Relaxed structures from a DFT study of interstitial Al at the 30° Shockley partial in Si (Fd-3m)

They can include metastable forms and reference structures, such as a clean host or a free molecule. Learned potentials proposed many of the starting structures, and made any amorphous part.

The defect in the dipole's cell (AlSi576, charge +1), relaxed in r2SCAN:
577
Lattice="20.5541 -18.8822 0.9265 19.5229 18.8822 -0.7957 0 0 15.3992" pbc="T T T"
Si 11.993 9.03 -0.319
Si 27.566 9.825 -0.265
Si 16.499 5.888 -0.151
Si 25.38 6.671 -0.177
Si 25.362 9.021 -0.185
Si 14.233 9.81 -0.203
Si 14.26 12.178 -0.18
Si 16.549 3.532 -0.086
Si 23.223 3.531 -0.072
Si 23.17 5.883 -0.126
Si 18.724 6.667 -0.124
Si 18.707 9.023 -0.138
Si 20.93 9.806 -0.134
Si 20.94 12.162 -0.105
Si 23.159 12.949 -0.132
Si 16.502 12.951 -0.115
Si 23.194 15.305 -0.066
Si 21.016 2.74 -0.047
Si 16.562 15.309 -0.04
Si 18.803 16.105 -0.016
Si 12.379 -0.411 0.14
Si 18.913 -0.399 0.081
Si 14.55 0.389 0.067
Si 21.118 0.386 0.06
Si 12.422 -2.778 0.266
Si 25.755 -2.751 0.254
Si 28.087 -6.66 0.402
Si 10.288 -6.034 0.435
Si 10.284 -3.726 0.436
Si 30.331 -3.446 0.448
Si 30.323 -5.839 0.502
Si 8.048 -6.725 0.555
Si 5.878 -2.773 0.671
Si 32.598 -2.723 0.829
Si 5.952 -0.392 0.848
Si 3.788 0.409 0.94
Si 39.554 -0.41 1.069
Si 37.363 0.397 1.124
Si 4.065 2.764 1.163
Si 6.333 3.53 1.243
Si 32.838 -0.386 1.311
Si 6.377 5.894 1.319
Si 33.13 3.608 1.431
Si 33.134 5.949 1.48
Si 8.626 6.648 1.518
Si 28.696 6.722 1.613
Si 28.688 9.061 1.632
Si 10.876 9.84 1.578
Si 9.186 -0.624 1.717
Si 10.949 2.694 1.68
Si 30.92 2.874 1.664
Si 13.136 5.88 1.68
Si 26.503 5.896 1.734
Si 15.357 9.03 1.736
Si 24.252 9.8 1.749
Si 13.173 3.516 1.761
Si 26.544 3.543 1.791
Si 19.841 5.881 1.81
Si 15.367 6.668 1.758
Si 22.058 6.665 1.8
Si 22.037 9.017 1.787
Si 17.59 9.808 1.783
Si 24.254 12.148 1.775
Si 17.609 12.167 1.813
Si 19.838 12.952 1.829
Si 28.849 -0.385 1.948
Si 24.472 0.391 1.945
Si 17.678 2.744 1.862
Si 24.345 2.744 1.852
Si 19.895 3.526 1.867
Si 19.889 15.309 1.901
Si 22.114 16.106 1.883
Si 15.595 -0.4 2.041
Si 22.267 -0.403 1.978
Si 11.246 0.368 2.037
Si 17.8 0.391 2.003
Si 17.966 -16.117 2.098
Si 20.192 -15.319 2.079
Si 20.176 -3.537 2.113
Si 15.725 -2.754 2.128
Si 22.393 -2.755 2.119
Si 20.241 -12.962 2.151
Si 15.825 -12.158 2.204
Si 22.471 -12.178 2.167
Si 15.822 -9.808 2.229
Si 22.487 -9.819 2.196
Si 18.038 -9.026 2.192
Si 24.72 -9.04 2.244
Si 18.015 -6.673 2.179
Si 24.709 -6.678 2.222
Si 13.571 -5.905 2.242
Si 20.232 -5.891 2.169
Si 13.527 -3.552 2.192
Si 26.902 -3.527 2.22
Si 11.388 -9.063 2.349
Si 26.942 -5.891 2.301
Si 9.169 -2.884 2.328
Si 29.133 -2.714 2.307
Si 29.201 -9.851 2.401
Si 11.375 -6.725 2.371
Si 30.914 0.606 2.374
Si 31.452 -6.658 2.463
Si 6.942 -5.955 2.499
Si 6.961 -3.617 2.546
Si 33.7 -5.903 2.661
Si 33.749 -3.536 2.741
Si 7.256 0.365 2.697
Si 36.018 -2.776 2.82
Si 2.72 -0.407 2.859
Si 0.531 0.399 2.912
Si 36.299 -0.424 3.044
Si 34.138 0.388 3.165
Si 7.477 2.706 3.151
Si 34.202 2.768 3.315
Si 32.03 6.717 3.425
Si 9.748 3.433 3.536
Si 9.753 5.825 3.477
Si 29.792 6.02 3.54
Si 11.993 9.03 3.532
Si 29.781 3.708 3.565
Si 11.988 6.649 3.577
Si 14.231 9.814 3.649
Si 27.579 9.814 3.583
Si 14.317 2.737 3.728
Si 27.644 2.768 3.719
Si 16.494 5.884 3.699
Si 23.18 5.883 3.721
Si 18.72 6.665 3.727
Si 25.39 6.674 3.669
Si 18.706 9.022 3.711
Si 25.368 9.024 3.662
Si 20.93 9.807 3.715
Si 14.255 12.183 3.674
Si 20.946 12.164 3.743
Si 16.498 12.952 3.741
Si 23.168 12.951 3.716
Si 27.702 0.405 3.845
Si 21.024 2.741 3.8
Si 16.542 3.526 3.766
Si 23.231 3.53 3.775
Si 16.554 15.311 3.819
Si 23.216 15.308 3.78
Si 18.792 16.105 3.841
Si 18.953 -0.397 3.918
Si 25.528 -0.403 3.911
Si 14.438 0.386 3.948
Si 21.156 0.389 3.899
Si 21.278 -16.116 3.996
Si 16.888 -15.312 4.047
Si 23.519 -15.321 4.021
Si 19.055 -2.75 4.027
Si 12.225 -0.428 4.046
Si 16.919 -12.956 4.112
Si 23.576 -12.962 4.095
Si 19.139 -12.171 4.085
Si 19.146 -9.815 4.114
Si 21.37 -9.034 4.118
Si 21.349 -6.677 4.103
Si 16.903 -5.892 4.105
Si 23.576 -5.9 4.131
Si 16.847 -3.54 4.052
Si 23.523 -3.544 4.066
Si 12.415 -2.774 4.123
Si 25.744 -2.75 4.107
Si 25.819 -12.188 4.161
Si 12.509 -9.833 4.244
Si 25.844 -9.821 4.183
Si 14.714 -9.028 4.164
Si 14.693 -6.679 4.155
Si 28.084 -9.041 4.299
Si 28.092 -6.661 4.252
Si 10.245 -5.913 4.292
Si 10.225 -3.553 4.3
Si 30.349 -3.455 4.296
Si 8.045 -6.722 4.406
Si 30.332 -5.844 4.351
Si 5.918 -2.792 4.513
Si 6.132 -0.43 4.636
Si 32.632 -2.736 4.664
Si 3.925 0.391 4.745
Si 30.932 0.613 4.821
Si 39.503 -0.41 4.957
Si 37.313 0.397 5.023
Si 4.083 2.755 5.003
Si 32.993 -0.409 5.053
Si 6.346 3.519 5.077
Si 6.385 5.887 5.16
Si 33.136 3.618 5.26
Si 33.143 5.955 5.327
Si 30.934 2.88 5.396
Si 8.631 6.645 5.363
Si 10.875 9.84 5.429
Si 10.922 2.681 5.545
Si 13.126 5.869 5.533
Si 28.694 6.725 5.5
Si 28.688 9.062 5.501
Si 13.158 3.501 5.616
Si 26.534 3.55 5.643
Si 26.498 5.902 5.592
Si 15.36 6.661 5.608
Si 22.06 6.664 5.645
Si 15.355 9.024 5.584
Si 22.037 9.016 5.635
Si 17.589 9.804 5.633
Si 24.252 9.797 5.598
Si 24.25 12.145 5.629
Si 28.969 -0.369 5.712
Si 17.683 2.745 5.708
Si 24.339 2.744 5.71
Si 19.898 3.528 5.714
Si 19.844 5.882 5.657
Si 17.612 12.163 5.66
Si 19.842 12.951 5.676
Si 19.897 15.308 5.745
Si 22.124 16.107 5.725
Si 15.63 -0.4 5.846
Si 17.826 0.393 5.823
Si 24.44 0.391 5.829
Si 20.186 -15.318 5.936
Si 22.244 -0.404 5.852
Si 17.959 -16.116 5.957
Si 20.237 -12.96 6.004
Si 22.467 -12.174 6.02
Si 22.487 -9.815 6.047
Si 18.04 -9.024 6.044
Si 18.013 -6.672 6.033
Si 20.23 -5.892 6.022
Si 13.533 -3.555 6.04
Si 20.173 -3.538 5.965
Si 15.73 -2.754 5.969
Si 22.389 -2.756 5.971
Si 11.089 0.349 5.987
Si 15.829 -12.152 6.051
Si 15.824 -9.804 6.08
Si 24.721 -9.036 6.095
Si 24.713 -6.673 6.071
Si 13.576 -5.907 6.085
Si 26.948 -5.884 6.147
Si 26.914 -3.517 6.066
Si 29.15 -2.699 6.141
Si 11.388 -9.066 6.172
Si 11.379 -6.729 6.171
Si 29.202 -9.854 6.251
Si 31.447 -6.659 6.318
Si 9.144 -2.873 6.306
Si 6.936 -5.959 6.354
Si 6.944 -3.622 6.425
Si 33.694 -5.903 6.52
Si 33.738 -3.535 6.604
Si 36 -2.769 6.678
Si 2.78 -0.406 6.658
Si 0.587 0.398 6.724
Si 7.091 0.394 6.651
Si 36.175 -0.407 6.933
Si 9.142 -0.621 6.961
Si 33.977 0.418 7.048
Si 7.448 2.724 7.021
Si 34.168 2.781 7.166
Si 9.745 5.83 7.331
Si 32.03 6.723 7.272
Si 9.732 3.442 7.392
Si 29.839 3.572 7.38
Si 29.827 5.926 7.385
Si 11.984 6.649 7.429
Si 11.993 9.029 7.381
Si 27.567 9.824 7.433
Si 16.499 5.889 7.548
Si 25.38 6.673 7.522
Si 25.362 9.021 7.514
Si 14.233 9.808 7.498
Si 14.26 12.176 7.52
Si 27.823 0.418 7.632
Si 14.331 2.737 7.574
Si 27.657 2.767 7.556
Si 16.55 3.532 7.614
Si 23.221 3.531 7.626
Si 23.171 5.883 7.573
Si 18.725 6.667 7.576
Si 18.707 9.023 7.561
Si 20.931 9.806 7.565
Si 20.94 12.162 7.595
Si 23.16 12.948 7.568
Si 16.502 12.95 7.585
Si 23.195 15.304 7.634
Si 25.618 -0.4 7.732
Si 21.015 2.74 7.652
Si 16.562 15.309 7.66
Si 18.803 16.105 7.685
Si 21.29 -16.116 7.84
Si 12.38 -0.411 7.84
Si 18.912 -0.399 7.779
Si 14.551 0.389 7.767
Si 21.116 0.386 7.758
Si 16.867 -15.315 7.9
Si 23.53 -15.324 7.862
Si 23.581 -12.965 7.939
Si 19.134 -12.173 7.937
Si 16.839 -3.537 7.904
Si 23.528 -3.539 7.913
Si 19.047 -2.751 7.878
Si 16.912 -12.958 7.963
Si 25.824 -12.195 8.005
Si 19.146 -9.816 7.964
Si 25.845 -9.826 8.03
Si 14.709 -9.03 8.015
Si 21.37 -9.033 7.969
Si 14.683 -6.681 8.008
Si 21.353 -6.676 7.952
Si 16.893 -5.89 7.957
Si 23.58 -5.896 7.98
Si 12.422 -2.778 7.965
Si 25.753 -2.749 7.951
Si 12.495 -9.814 8.094
Si 28.083 -9.043 8.148
Si 28.087 -6.662 8.102
Si 10.289 -6.035 8.134
Si 10.284 -3.726 8.135
Si 30.331 -3.45 8.145
Si 30.323 -5.841 8.203
Si 8.049 -6.726 8.254
Si 5.878 -2.773 8.371
Si 32.602 -2.724 8.526
Si 5.953 -0.392 8.549
Si 3.789 0.409 8.641
Si 39.555 -0.41 8.771
Si 37.365 0.397 8.825
Si 4.065 2.764 8.863
Si 6.333 3.53 8.943
Si 32.838 -0.384 8.966
Si 6.377 5.894 9.018
Si 33.121 3.614 9.127
Si 33.137 5.952 9.176
Si 8.626 6.647 9.218
Si 30.909 2.893 9.333
Si 28.696 6.724 9.309
Si 28.688 9.062 9.332
Si 10.875 9.839 9.279
Si 9.186 -0.624 9.416
Si 10.95 2.694 9.38
Si 13.136 5.88 9.38
Si 26.502 5.9 9.435
Si 15.358 9.03 9.436
Si 24.253 9.799 9.449
Si 13.173 3.516 9.461
Si 26.538 3.548 9.482
Si 19.842 5.881 9.51
Si 15.367 6.668 9.458
Si 22.058 6.664 9.499
Si 22.038 9.017 9.487
Si 17.59 9.808 9.483
Si 24.255 12.148 9.475
Si 17.609 12.166 9.512
Si 19.838 12.951 9.529
Si 28.827 -0.384 9.623
Si 24.466 0.391 9.637
Si 17.679 2.744 9.562
Si 24.343 2.744 9.551
Si 19.896 3.526 9.567
Si 19.89 15.308 9.601
Si 22.115 16.106 9.583
Si 15.596 -0.4 9.741
Si 22.263 -0.403 9.676
Si 11.246 0.368 9.736
Si 17.802 0.391 9.703
Si 17.966 -16.116 9.797
Si 20.191 -15.319 9.779
Si 20.175 -3.537 9.812
Si 15.725 -2.753 9.827
Si 22.392 -2.755 9.816
Si 20.241 -12.962 9.85
Si 15.825 -12.154 9.903
Si 22.47 -12.179 9.867
Si 15.823 -9.806 9.929
Si 22.486 -9.82 9.896
Si 18.039 -9.025 9.892
Si 24.719 -9.042 9.943
Si 18.015 -6.673 9.879
Si 24.707 -6.68 9.921
Si 13.571 -5.904 9.942
Si 20.232 -5.891 9.869
Si 13.527 -3.551 9.892
Si 26.899 -3.529 9.916
Si 30.895 0.622 9.866
Si 11.388 -9.062 10.048
Si 26.939 -5.893 9.999
Si 9.17 -2.884 10.027
Si 29.123 -2.708 9.996
Si 29.2 -9.853 10.101
Si 11.376 -6.724 10.07
Si 31.45 -6.66 10.163
Si 6.942 -5.956 10.198
Si 6.962 -3.617 10.245
Si 33.699 -5.907 10.362
Si 33.745 -3.542 10.436
Si 7.257 0.365 10.397
Si 36.012 -2.776 10.518
Si 2.721 -0.408 10.559
Si 0.532 0.399 10.612
Si 36.283 -0.421 10.74
Si 34.116 0.386 10.831
Si 7.478 2.706 10.851
Si 34.197 2.766 11.004
Si 32.029 6.719 11.12
Si 9.748 3.433 11.236
Si 29.778 3.715 11.221
Si 9.753 5.824 11.177
Si 29.79 6.027 11.241
Si 11.993 9.029 11.232
Si 11.988 6.648 11.277
Si 14.231 9.813 11.35
Si 27.579 9.815 11.283
Si 14.317 2.736 11.428
Si 27.643 2.771 11.406
Si 16.494 5.884 11.399
Si 23.18 5.883 11.422
Si 18.72 6.665 11.427
Si 25.39 6.675 11.369
Si 18.706 9.022 11.41
Si 25.368 9.025 11.364
Si 20.93 9.807 11.415
Si 14.254 12.182 11.374
Si 20.946 12.164 11.442
Si 16.497 12.952 11.439
Si 23.168 12.95 11.416
Si 27.683 0.406 11.506
Si 21.025 2.741 11.501
Si 16.543 3.526 11.466
Si 23.233 3.53 11.475
Si 16.551 15.31 11.515
Si 23.216 15.308 11.479
Si 18.79 16.105 11.539
Si 18.953 -0.397 11.62
Si 25.515 -0.404 11.607
Si 14.439 0.386 11.648
Si 21.157 0.389 11.599
Si 21.278 -16.116 11.696
Si 16.884 -15.313 11.745
Si 23.519 -15.322 11.721
Si 19.055 -2.75 11.727
Si 12.226 -0.428 11.746
Si 16.918 -12.957 11.81
Si 23.576 -12.963 11.795
Si 19.138 -12.172 11.784
Si 19.145 -9.815 11.813
Si 21.369 -9.034 11.818
Si 21.349 -6.678 11.803
Si 16.903 -5.892 11.805
Si 23.575 -5.9 11.83
Si 16.848 -3.539 11.752
Si 23.52 -3.544 11.764
Si 12.416 -2.774 11.822
Si 25.739 -2.75 11.802
Si 25.818 -12.188 11.861
Si 12.509 -9.831 11.943
Si 25.843 -9.821 11.882
Si 14.714 -9.028 11.863
Si 14.693 -6.679 11.855
Si 28.083 -9.042 11.999
Si 28.09 -6.662 11.95
Si 10.245 -5.913 11.992
Si 30.327 -5.844 12.049
Si 10.225 -3.553 11.999
Si 30.337 -3.455 11.987
Si 8.045 -6.722 12.107
Si 5.919 -2.792 12.213
Si 6.133 -0.43 12.336
Si 30.92 0.612 12.316
Si 32.621 -2.743 12.359
Si 3.925 0.391 12.445
Si 32.967 -0.411 12.732
Si 39.498 -0.41 12.655
Si 37.306 0.397 12.716
Si 4.084 2.755 12.702
Si 6.347 3.519 12.776
Si 6.385 5.888 12.859
Si 33.139 3.613 12.953
Si 33.139 5.953 13.022
Si 30.932 2.873 13.062
Si 8.631 6.645 13.063
Si 10.875 9.841 13.129
Si 10.922 2.68 13.244
Si 13.126 5.869 13.233
Si 28.691 6.728 13.197
Si 28.687 9.065 13.202
Si 13.158 3.501 13.315
Si 26.54 3.548 13.335
Si 26.498 5.901 13.293
Si 15.36 6.66 13.308
Si 22.06 6.664 13.346
Si 15.356 9.024 13.284
Si 22.037 9.016 13.335
Si 17.589 9.804 13.332
Si 24.252 9.797 13.299
Si 24.25 12.146 13.329
Si 28.968 -0.37 13.367
Si 17.683 2.745 13.408
Si 24.342 2.746 13.411
Si 19.898 3.528 13.414
Si 19.843 5.882 13.357
Si 17.612 12.163 13.359
Si 19.842 12.951 13.375
Si 19.896 15.308 13.443
Si 22.123 16.107 13.423
Si 15.631 -0.4 13.546
Si 17.826 0.393 13.524
Si 24.441 0.392 13.529
Si 20.185 -15.318 13.635
Si 22.245 -0.404 13.555
Si 17.957 -16.117 13.653
Si 20.236 -12.961 13.703
Si 15.828 -12.156 13.749
Si 22.467 -12.174 13.72
Si 22.487 -9.814 13.747
Si 18.039 -9.026 13.743
Si 18.013 -6.673 13.733
Si 20.23 -5.892 13.721
Si 13.533 -3.555 13.74
Si 20.173 -3.538 13.665
Si 15.73 -2.754 13.669
Si 22.389 -2.756 13.67
Si 11.089 0.349 13.686
Si 15.823 -9.806 13.779
Si 24.721 -9.034 13.795
Si 24.714 -6.67 13.77
Si 13.576 -5.907 13.784
Si 26.949 -5.88 13.845
Si 26.91 -3.51 13.761
Si 29.15 -2.698 13.839
Si 29.202 -9.853 13.95
Si 11.389 -9.066 13.872
Si 11.379 -6.729 13.871
Si 31.446 -6.657 14.016
Si 9.143 -2.873 14.005
Si 6.936 -5.958 14.054
Si 6.943 -3.621 14.125
Si 33.692 -5.9 14.22
Si 33.734 -3.53 14.301
Si 35.999 -2.771 14.375
Si 2.778 -0.406 14.356
Si 0.585 0.398 14.422
Si 7.091 0.394 14.35
Si 36.175 -0.41 14.629
Si 9.142 -0.621 14.661
Si 7.448 2.724 14.721
Si 33.959 0.41 14.751
Si 34.16 2.777 14.865
Al 30.869 0.8 15.05
Si 9.745 5.83 15.03
Si 32.037 6.723 14.971
Si 9.732 3.442 15.092
Si 29.84 3.573 15.089
Si 29.831 5.941 15.082
Si 11.984 6.649 15.128
Si 27.836 0.41 15.332
Si 14.33 2.736 15.273
Si 27.656 2.763 15.256
Si 25.614 -0.405 15.434
Si 21.29 -16.116 15.539
Si 16.867 -15.321 15.599
Si 23.53 -15.324 15.561
Si 23.582 -12.964 15.638
Si 19.132 -12.175 15.636
Si 16.839 -3.537 15.604
Si 23.527 -3.538 15.614
Si 19.048 -2.751 15.578
Si 16.909 -12.961 15.662
Si 25.824 -12.194 15.704
Si 19.145 -9.817 15.664
Si 25.845 -9.824 15.729
Si 14.71 -9.031 15.714
Si 21.37 -9.033 15.668
Si 14.683 -6.681 15.708
Si 21.353 -6.676 15.652
Si 16.894 -5.891 15.656
Si 23.581 -5.895 15.68
Si 12.495 -9.813 15.794
Si 28.084 -9.042 15.847
